Relaxed structures: amorphous Hf61Zr23Si16 oxynitride with 39% N

A learned potential made each cell by melting and quenching, and DFT then relaxed it at 0 K.

A cell of the glass, with its volume free (Hf23N24O38Si6Zr8), relaxed in r2SCAN+rVV10:
99
Lattice="10.7243 0 0 0 10.7243 0 0 0 10.7243" pbc="T T T"
Hf 3.19 8.19 0.287
N 0.676 1.395 0.37
O 8.95 2.583 0.707
N 1.003 4.453 0.742
Hf 0.1 6.345 0.765
Zr 7.687 4.434 0.859
O 8.789 10.598 0.929
O 6.349 0.78 0.955
N 7.156 8.371 1.146
N 3.757 4.256 1.23
Si 5.814 7.276 1.165
Hf 5.037 2.591 1.364
O 3.599 1.153 1.486
N 2.328 9.698 1.453
N 9.998 8.109 1.581
Hf 10.053 1.209 1.895
O 6.614 6.045 1.88
N 9.247 5.414 1.951
O 4.494 7.695 2.064
O 1.814 6.819 2.238
N 6.867 3.318 2.295
Hf 7.042 10.116 2.266
Hf 2.081 4.421 2.51
Hf 8.335 7.219 2.64
Hf 0.915 8.937 2.641
Hf 3.573 0.078 3.234
O 8.228 0.783 3.33
O 10.264 2.664 3.318
O 5.364 10.027 3.281
N 0.199 0.073 3.458
O 2.252 2.714 3.492
N 4.879 2.027 3.625
Hf 3.468 7.029 3.728
O 8.199 8.979 3.761
Hf 6.878 2.184 3.91
Zr 9.392 4.478 3.882
O 0.638 5.017 4.044
O 3.419 5 4.033
N 2.555 8.985 4.116
N 8.316 6.243 4.586
Hf 0.905 1.666 4.66
O 10.664 8.515 4.839
Hf 9.26 10.4 4.87
Hf 3.748 2.989 4.971
N 2.765 0.777 5.14
N 7.777 3.556 5.051
O 4.958 7.293 5.057
O 1.95 6.871 5.151
Si 1.519 8.418 5.348
O 7.671 0.747 6.016
Hf 1.11 5.194 6.023
N 10.321 1.091 6.12
O 10.144 4.037 6.067
O 4.83 4.547 6.14
Zr 6.955 5.124 6.056
Hf 9.022 7.451 6.08
O 2.018 3.331 6.172
O 7.072 8.329 6.273
Si 5.489 7.974 6.403
Zr 8.882 2.583 6.733
O 9.254 9.451 6.798
O 1.731 8.98 6.882
O 4.932 9.425 6.922
Zr 3.181 10.633 6.935
O 4.235 1.911 6.996
O 0.073 6.741 6.954
O 2.637 5.949 7.314
Si 4.165 5.428 7.416
N 8.291 6.012 7.361
O 7.088 3.568 7.548
N 5.357 6.701 7.61
Zr 7.234 10.07 7.595
Hf 10.431 0.233 8.109
Hf 2.58 2.676 8.089
N 1.806 0.81 8.26
Zr 5.564 2.764 8.535
Hf 0.878 7.7 8.585
O 6.365 0.883 8.699
N 9.499 2.03 8.663
N 4.12 4.309 8.679
O 1.307 3.937 8.916
Si 8.684 5.869 8.983
O 7.04 8.371 9.021
N 8.573 10.378 9.11
Si 6.078 7.056 9.16
O 0.231 9.368 9.401
N 9.782 7.034 9.616
O 3.236 9.533 9.595
O 3.72 2.032 9.787
O 9.154 4.543 9.814
O 7.168 5.923 9.755
Hf 7.808 1.219 10.243
Hf 10.62 3.081 10.157
N 1.866 6.862 10.164
Zr 2.805 4.912 10.284
O 6.428 3.053 10.382
N 4.961 7.1 10.419
Hf 8.863 8.825 10.418
Hf 2.48 0.508 10.587

A cell of the glass, with its volume free (Hf22N24O38Si6Zr9), relaxed in r2SCAN+rVV10:
99
Lattice="10.6677 0 0 0 10.6677 0 0 0 10.6677" pbc="T T T"
N 3.382 0.791 0.026
O 1.385 6.755 0.134
N 0.453 9.116 0.141
Zr 0.537 4.785 0.214
O 2.977 8.623 0.222
O 8.306 8.448 0.465
N 5.119 2.909 0.644
N 9.482 5.919 0.698
Si 9.641 9.151 1.047
O 6.764 5.946 1.077
Si 1.594 8.157 1.052
Hf 4.633 10.026 1.09
N 6.431 0.32 1.164
O 1.074 1.184 1.281
N 2.382 4.202 1.279
Hf 4.393 4.75 1.265
O 10.189 3.493 1.395
O 7.894 2.335 1.475
Hf 8.139 4.38 1.531
Hf 2.93 2.066 1.642
N 9.169 10.611 1.689
O 4.925 8.384 2.16
Si 9.864 6.5 2.289
O 10.111 8.122 2.294
Si 7.599 10.448 2.335
Hf 10.126 1.66 2.373
Zr 5.971 2.088 2.627
O 0.592 5.759 2.656
N 2.007 8.568 2.651
N 4.126 0.774 2.803
O 4.781 5.983 2.869
Zr 6.657 7.005 3.056
O 7.382 8.98 3.134
N 3.985 3.424 3.176
O 6.746 3.913 3.158
N 8.585 5.93 3.187
Zr 1.887 4.37 3.346
O 1.665 2.322 3.47
Hf 3.688 7.676 3.625
N 7.293 0.74 3.774
O 9.375 2.945 3.923
O 10.304 0.38 4.105
Zr 0.964 9.356 4.312
Hf 3.502 1.638 4.544
N 2.869 5.752 4.593
Zr 4.845 4.733 4.715
N 5.412 7.982 4.706
Zr 8.257 4.562 4.811
N 6.624 5.778 4.979
O 10.565 7.935 5.059
Hf 6.537 9.669 5.069
Hf 8.797 1.434 5.169
O 4.905 0.249 5.481
O 2.106 0.357 5.464
O 4.907 2.813 5.514
N 2.731 8.535 5.452
O 7.871 8.215 6.035
N 7.629 2.989 6.177
O 1.503 3.258 6.29
O 7.549 0.289 6.443
Hf 2.792 6.718 6.405
N 9.319 5.186 6.547
Hf 6.21 7.044 6.572
O 10.123 1.218 6.748
Hf 9.569 7.376 6.677
N 4.543 5.698 6.79
Hf 3.573 9.855 6.807
Hf 6.054 1.787 6.9
Hf 1.41 1.444 7.094
N 5.43 9.009 7.22
O 3.608 1.32 7.342
Hf 0.421 4.612 7.331
N 1.008 6.51 7.38
O 10.315 9.107 7.573
Zr 8.011 4.002 8.105
Zr 9.03 0.044 8.154
O 1.954 10.015 8.272
N 5.769 3.172 8.444
N 6.937 5.964 8.353
O 3.106 7.676 8.481
O 8.018 1.86 8.631
Hf 4.967 5.041 8.634
Si 6.028 9.6 8.722
O 5.718 0.602 8.848
Hf 0.885 8.053 8.841
O 7.636 9.417 8.8
O 9.622 7.141 8.877
O 1.719 2.015 8.981
O 10.316 4.173 9.07
Hf 3.863 2.176 9.201
O 3.272 4.082 9.186
O 10.172 0.629 9.571
Si 3.995 7.779 9.878
N 5.288 8.816 9.998
Hf 1.385 0.314 10.132
Hf 8.031 6.797 10.111
O 7.746 3.966 10.203
Hf 6.868 2.022 10.329
O 4.34 6.239 10.363

A cell of the glass, with its volume free (Hf23N24O38Si6Zr8), relaxed in r2SCAN+rVV10:
99
Lattice="10.7525 0 0 0 10.7525 0 0 0 10.7525" pbc="T T T"
N 7.96 3.433 0.148
Hf 5.191 4.296 0.216
O 1.751 0.932 0.308
Hf 2.107 2.853 0.277
O 9.337 1.054 0.362
Hf 6.071 1.286 0.419
N 0.237 3.556 0.468
Hf 3.081 6.847 0.542
O 6.918 7.945 1.166
O 4.787 0.219 1.4
O 9.626 8.337 1.371
N 1.293 6.726 1.48
O 4.543 5.77 1.715
Zr 10.378 10.516 1.798
O 7.317 1.44 1.935
Hf 8.969 2.761 1.854
N 5.237 3.129 1.906
Hf 8.482 6.734 1.869
O 9.348 4.873 2.238
N 3.728 8.219 2.155
Zr 0.708 4.811 2.398
N 2.268 3.238 2.485
N 10.745 1.669 2.71
Zr 5.553 7.231 2.95
O 7.022 5.858 3.036
O 0.799 9.387 2.998
Zr 4.253 10.15 3.045
Hf 3.955 4.302 3.139
Hf 1.979 7.787 3.264
Si 1.572 1.939 3.385
N 9.027 10.435 3.36
O 2.621 0.61 3.469
Hf 6.316 2.308 3.557
N 8.296 2.977 3.795
O 2.321 5.76 3.838
O 9.095 7.077 3.768
O 5.882 8.921 3.969
O 5.475 0.588 4.26
N 0.016 4.508 4.29
Hf 8.771 5.011 4.433
Zr 9.767 8.917 4.429
Zr 9.712 1.442 4.644
N 4.922 3.43 4.593
O 4.833 6.31 4.755
O 3.15 8.972 4.835
O 0.727 7.693 4.896
N 1.175 1.915 5.044
Zr 1.874 10.654 5.498
Hf 0.895 5.806 5.572
Hf 6.553 10.207 5.581
O 10.644 10.424 5.605
O 7.715 1.134 5.732
O 7.392 4.415 5.911
O 8.312 9.029 6.019
Hf 5.398 4.552 6.182
Hf 4.108 7.579 6.216
N 9.627 6.045 6.304
O 9.776 2.608 6.435
O 5.641 8.773 6.736
O 3.49 3.662 6.927
N 2.255 6.743 7.003
Hf 0.994 2.434 7.087
Hf 7.847 2.682 7.078
O 5.507 0.469 7.202
N 2.432 0.816 7.195
O 5.885 3.066 7.475
N 0.842 4.509 7.496
Hf 8.79 7.686 7.451
O 7.188 6.711 7.638
N 4.671 6.013 7.657
Si 10.093 5.246 7.767
O 3.4 8.821 7.885
Hf 4.187 1.947 8.013
O 0.852 9.149 7.966
Si 1.982 8.006 8.074
Hf 2.808 4.971 8.276
N 8.922 4.31 8.578
O 10.345 6.668 8.616
Hf 5.105 9.768 8.574
N 0.015 1.261 8.659
O 8.151 1.547 8.694
Si 5.93 6.532 8.685
O 2.376 2.795 8.965
Hf 1.617 0.113 9.171
O 3.804 0.288 9.347
N 8.553 8.547 9.434
Hf 9.003 10.66 9.487
N 5.623 7.962 9.567
O 1.969 7.543 9.679
Hf 9.768 2.737 9.778
N 6.477 5.405 9.82
O 4.99 2.553 9.912
Si 8.055 4.872 10.002
N 6.792 10.343 10.105
N 3.26 4.919 10.367
Zr 10.513 7.721 10.407
Si 6.997 8.636 10.373
O 0.092 9.767 10.372
O 8.971 6.093 10.715

A cell of the glass, with its volume free (Hf22N24O38Si6Zr9), relaxed in r2SCAN+rVV10:
99
Lattice="10.6667 0 0 0 10.6667 0 0 0 10.6667" pbc="T T T"
O 4.329 2.403 0.107
Zr 8.222 9.295 0.156
Hf 0.38 0.967 0.305
Hf 3.699 6.537 0.432
O 7.006 2.616 0.673
N 9.555 7.567 0.718
O 7.97 5.036 0.836
O 4.645 10.447 0.959
O 7.145 0.065 1.216
O 9.661 2.208 1.199
O 4.517 4.97 1.363
N 9.848 10.259 1.449
Hf 3.155 3.276 1.518
O 1.366 8.454 1.481
O 7.089 8.085 1.585
N 1.818 1.382 1.845
N 3.962 7.992 1.838
Zr 2.753 10.015 1.819
Hf 6.335 3.982 2.017
N 1.441 4.197 2.334
Zr 8.416 6.661 2.364
Hf 5.774 9.38 2.388
O 4.781 2.782 2.594
Hf 8.667 0.839 2.687
Hf 10.499 8.743 2.842
O 6.831 5.679 3.118
O 10.486 6.425 3.059
Hf 0.928 2.514 3.437
Si 0.952 5.342 3.456
O 4.121 9.978 3.585
N 7.076 2.934 3.658
O 7.067 10.392 3.668
O 9.619 2.321 3.776
Hf 3.296 7.75 3.822
O 8.604 7.977 3.899
N 1.642 9.088 3.886
O 2.347 6.03 4.04
N 9.828 10.343 4.109
O 5.431 7.895 4.29
N 2.998 2.753 4.466
Zr 5.242 2.798 4.651
O 0.695 4.43 4.839
N 4.766 4.853 5.08
Zr 6.317 6.077 5.084
Hf 8.158 9.607 5.232
O 0.979 1.519 5.271
Hf 8.33 2.891 5.33
Zr 0.714 10.142 5.51
O 5.146 1.012 5.634
Hf 2.8 4.567 5.648
O 8.265 5.113 5.579
Zr 4.569 9.678 5.616
Si 2.599 1.683 5.736
O 3.386 7.91 5.949
N 2.799 0.063 6.221
N 8.263 0.867 6.293
O 0.319 6.828 6.258
N 6.6 3.036 6.549
N 6.403 9.442 6.562
O 9.868 3.213 6.659
N 9.646 9.176 6.704
N 2.679 2.813 7.024
Hf 9.835 5.228 6.956
O 6.052 6.585 7.182
Hf 6.343 0.989 7.295
Si 10.637 7.986 7.348
O 3.526 5.524 7.447
O 0.562 0.543 7.553
Hf 0.715 2.662 7.847
Hf 2.946 7.493 7.927
Zr 9.233 0.228 8.006
Si 6.942 3.691 8.09
N 0.86 4.662 8.149
N 1.331 8.705 8.079
Si 5.04 5.746 8.2
O 4.071 9.183 8.187
Zr 2.596 0.03 8.375
Hf 6.074 8.568 8.395
O 9.933 7.009 8.492
N 4.598 1.134 8.58
N 8.312 4.642 8.561
N 5.467 4.243 8.747
O 7.297 2.251 8.923
Hf 3.741 2.977 8.919
N 7.06 10.313 9.154
O 9.95 1.933 9.322
N 4.661 6.974 9.332
O 1.897 1.816 9.421
O 7.469 7.67 9.548
O 9.876 9.745 9.594
Si 1.197 5.114 9.748
Hf 8.747 6.214 9.939
N 1.875 6.694 9.954
O 2.54 4.258 10.318
Hf 0.624 8.348 10.298
Hf 8.716 3.236 10.391
O 1.853 10.104 10.422
Hf 5.851 1.051 10.478
O 10.397 4.795 10.474

A cell of the glass, with its volume free (Hf24N26O39Si6Zr9), relaxed in r2SCAN+rVV10:
104
Lattice="10.9262 0 0 0 10.9262 0 0 0 10.9262" pbc="T T T"
O 7.188 9.614 0.003
O 6.38 4.142 0.147
O 1.846 7.59 0.13
O 10.335 10.164 0.143
O 2.492 10.547 0.219
N 0.85 1.542 0.301
Hf 2.419 5.604 0.451
O 7.158 6.984 0.571
O 7.723 1.527 0.728
Zr 9.031 6.17 0.805
O 9.658 3.067 0.992
O 4.395 6.425 1.047
O 0.375 5.037 1.068
Hf 10.103 0.97 1.342
Hf 0.276 8.587 1.265
O 4.406 9.298 1.37
Hf 6.376 8.746 1.641
Hf 5.941 1.395 1.71
N 3.727 1.601 1.789
O 2.834 4.925 2.24
O 10.017 7.385 2.253
Hf 2.703 10.573 2.334
O 2.015 8.372 2.501
N 0.497 10.422 2.482
O 6.41 10.623 2.537
N 8.603 5.15 2.58
O 0.321 2.287 2.775
Zr 2.448 2.902 2.774
Hf 10.407 4.17 2.78
O 8.113 8.779 2.895
Zr 4.615 5.759 3.018
O 9.146 0.948 3.197
N 6.275 2.517 3.415
N 6.053 7.312 3.369
Hf 8.403 6.85 3.807
N 2.216 1.062 3.859
Hf 7.988 10.41 3.994
N 3.977 3.782 4.128
Si 2.435 8.193 4.083
Zr 0.143 0.57 4.167
O 1.115 4.297 4.179
N 3.447 9.64 4.316
N 3.45 6.788 4.355
O 9.657 3.424 4.589
Si 5.054 2.588 4.686
Hf 7.666 3.313 4.682
O 10.207 6.172 4.821
Zr 5.214 8.408 4.936
Si 3.117 0.292 5.078
O 7.476 5.328 5.13
N 1.132 8.331 5.125
O 9.672 10.206 5.176
N 6.47 10.003 5.297
N 4.502 1.152 5.413
Hf 2.814 4.868 5.455
O 8.368 7.784 5.657
Si 0.278 7.063 5.786
O 8.13 1.556 5.91
N 6.088 3.044 6.008
Hf 10.858 4.146 5.997
N 1.895 0.264 6.305
O 1.198 5.809 6.347
Zr 6.312 0.675 6.529
O 5.861 7.355 6.545
O 10.699 2.037 6.584
N 1.865 3.313 6.602
Hf 7.629 6.304 6.934
O 3.313 8.223 6.979
Zr 9.229 9.194 6.98
Si 1.378 1.73 7.102
N 3.974 4.917 7.14
Hf 1.546 9.254 7.095
O 9.431 5.167 7.285
N 10.83 7.758 7.343
Hf 9.14 1.218 7.755
Hf 5.649 3.768 7.812
N 7.883 10.504 7.827
Hf 4.424 6.849 7.864
N 10.613 10.572 7.939
O 8.206 7.778 8.367
O 5.392 10.879 8.382
Zr 2.673 3.921 8.544
N 6.381 5.556 8.465
N 6.973 2.192 8.735
N 1.603 1.802 8.795
Hf 10.294 6.338 8.828
N 4.286 2.556 8.897
O 2.078 9.466 9.031
O 0.844 5.01 9.12
Hf 6.816 9.235 9.109
Si 5.52 1.385 9.21
O 9.675 2.326 9.367
N 5.105 8.027 9.516
O 3.653 5.738 9.609
Hf 0.749 0.003 9.682
O 9.149 4.926 10.094
Hf 7.988 3.076 10.443
Hf 0.243 3.377 10.498
Hf 5.738 5.943 10.463
O 10.217 7.405 10.532
Zr 3.429 8.748 10.564
O 5.153 0.966 10.723
Hf 3.049 1.73 10.691
N 2.403 3.643 10.784

A cell of the glass, with its volume free (Hf23N24O38Si6Zr8), relaxed in r2SCAN+rVV10:
99
Lattice="10.7521 0 0 0 10.7521 0 0 0 10.7521" pbc="T T T"
N 2.878 8.798 0
Hf 3.698 6.863 0.167
O 6.425 1.981 0.391
N 1.188 0.259 0.455
O 7.979 4.169 0.476
O 8.435 0.455 0.551
O 4.172 0.359 0.697
Hf 10.217 7.295 0.827
Hf 2.774 1.645 1.045
N 5.757 7.809 1.02
Hf 10.246 1.303 1.131
Hf 1.286 4.331 1.058
Hf 7.36 9.102 1.46
Si 7.342 1.349 1.576
O 3.362 3.487 1.553
Hf 2.231 9.559 1.785
O 10.399 5.43 1.872
O 0.721 2.508 2.279
Hf 8.797 4.269 2.3
N 0.919 8.131 2.345
O 8.979 8.265 2.329
N 3.789 6.563 2.353
N 6.608 0.149 2.548
N 8.403 2.186 2.585
O 7.681 5.827 2.616
Si 4.938 7.812 2.553
O 4.071 9.218 2.791
O 10.399 0.132 2.853
N 2.622 0.662 2.982
O 1.889 4.813 2.953
Hf 3.937 4.565 3.142
Hf 4.7 0.38 3.508
O 4.781 2.465 3.698
Zr 1.648 6.652 3.683
N 6.192 7.884 3.697
Si 6.906 6.32 3.943
Zr 10.023 9.077 3.875
Hf 0.967 1.239 3.967
O 5.774 5.118 4.115
Hf 7.711 0.899 4.47
O 9.181 4.318 4.455
N 0.178 7.594 4.971
N 8.409 9.801 5.003
O 2.922 7.357 5.058
N 3.418 4.575 5.186
O 0.503 10.338 5.162
N 5.793 0.064 5.292
O 7.078 2.839 5.327
N 7.881 6.696 5.309
O 0.847 5.06 5.474
Si 8.624 3.319 5.648
Zr 5.106 3.38 5.591
Zr 6.713 8.788 5.575
N 9.28 1.772 5.653
Hf 9.874 6.027 5.749
O 3.152 10.052 5.783
O 1.2 1.906 5.868
Zr 1.683 8.697 6.199
Zr 1.909 3.694 6.464
O 5.451 7.357 6.542
O 3.776 2.235 6.586
Hf 3.751 6.265 6.635
Hf 4.304 0.379 6.913
Hf 10.484 0.608 6.891
O 8.573 4.436 6.906
O 5.466 4.814 6.977
Hf 7.004 6.018 7.129
O 9.987 6.751 7.619
N 2.306 7.398 7.692
N 0.353 9.52 7.67
O 7.488 8.011 7.911
N 2.885 4.784 8.044
N 0.29 3.941 8.169
O 5.777 0.097 8.301
O 8.844 10.678 8.295
O 0.729 1.241 8.592
Zr 9.449 8.56 8.569
O 3.237 10.457 8.565
Zr 1.128 6.055 8.77
O 7.669 2.7 8.919
O 4.763 2.828 9.097
N 7.223 5.508 9.151
Hf 7.37 0.729 9.341
Si 0.752 2.739 9.309
Si 3.552 3.897 9.337
Hf 9.149 4.293 9.257
O 4.849 7.783 9.311
Hf 1.488 9.893 9.432
Hf 6.783 7.389 9.836
O 0.298 8.27 9.946
Hf 4.599 9.761 9.94
N 2.24 3.033 10.123
Hf 6.303 3.793 10.061
O 10.057 5.847 10.065
O 4.514 4.978 10.271
O 6.57 9.863 10.405
N 10.356 2.953 10.585
N 8.529 8.175 10.576
N 1.879 5.945 10.728
